Relaxed crystal structures

CaLaCo4Ge4 (P4/mmm), relaxed in r2SCAN:
{"group": "P4/mmm", "cell": {"a": 4.078, "c": 10.123}, "sites": [["Ca", "1a", 0, 0, 0], ["La", "1d", 0.5, 0.5, 0.5], ["Co", "4i", 0, 0.5, 0.2473], ["Ge", "2g", 0, 0, 0.3599], ["Ge", "2h", 0.5, 0.5, 0.1334]]}

MgCo2Ge2 (I4/mmm), relaxed in r2SCAN:
{"group": "I4/mmm", "cell": {"a": 3.85, "c": 9.921}, "sites": [["Mg", "2a", 0, 0, 0], ["Co", "4d", 0, 0.5, 0.25], ["Ge", "4e", 0, 0, 0.3753]]}

V2Ru3Ge2 (R3m), relaxed in r2SCAN:
{"group": "R3m", "cell": {"a": 4.164, "c": 20.217}, "sites": [["V", "3a", 0, 0, 0], ["V", "3a", 0, 0, 0.4894], ["Ru", "3a", 0, 0, 0.1208], ["Ru", "3a", 0, 0, 0.6181], ["Ru", "3a", 0, 0, 0.87], ["Ge", "3a", 0, 0, 0.2539], ["Ge", "3a", 0, 0, 0.74]]}

LaNi3Ge2 (Imma), relaxed in r2SCAN:
{"group": "Imma", "cell": {"a": 6.861, "b": 9.774, "c": 5.621}, "sites": [["La", "4e", 0, 0.25, 0.7141], ["Ni", "4c", 0.25, 0.25, 0.25], ["Ni", "8f", 0.2873, 0, 0], ["Ge", "8h", 0, 0.082, 0.1995]]}

ScNi3Ge2 (P63/mmc), relaxed in r2SCAN:
{"group": "P6_3/mmc", "cell": {"a": 3.962, "c": 12.213}, "sites": [["Sc", "2b", 0, 0, 0.25], ["Ni", "2a", 0, 0, 0], ["Ni", "4f", "1/3", "2/3", 0.0862], ["Ge", "4f", "1/3", "2/3", 0.6118]]}
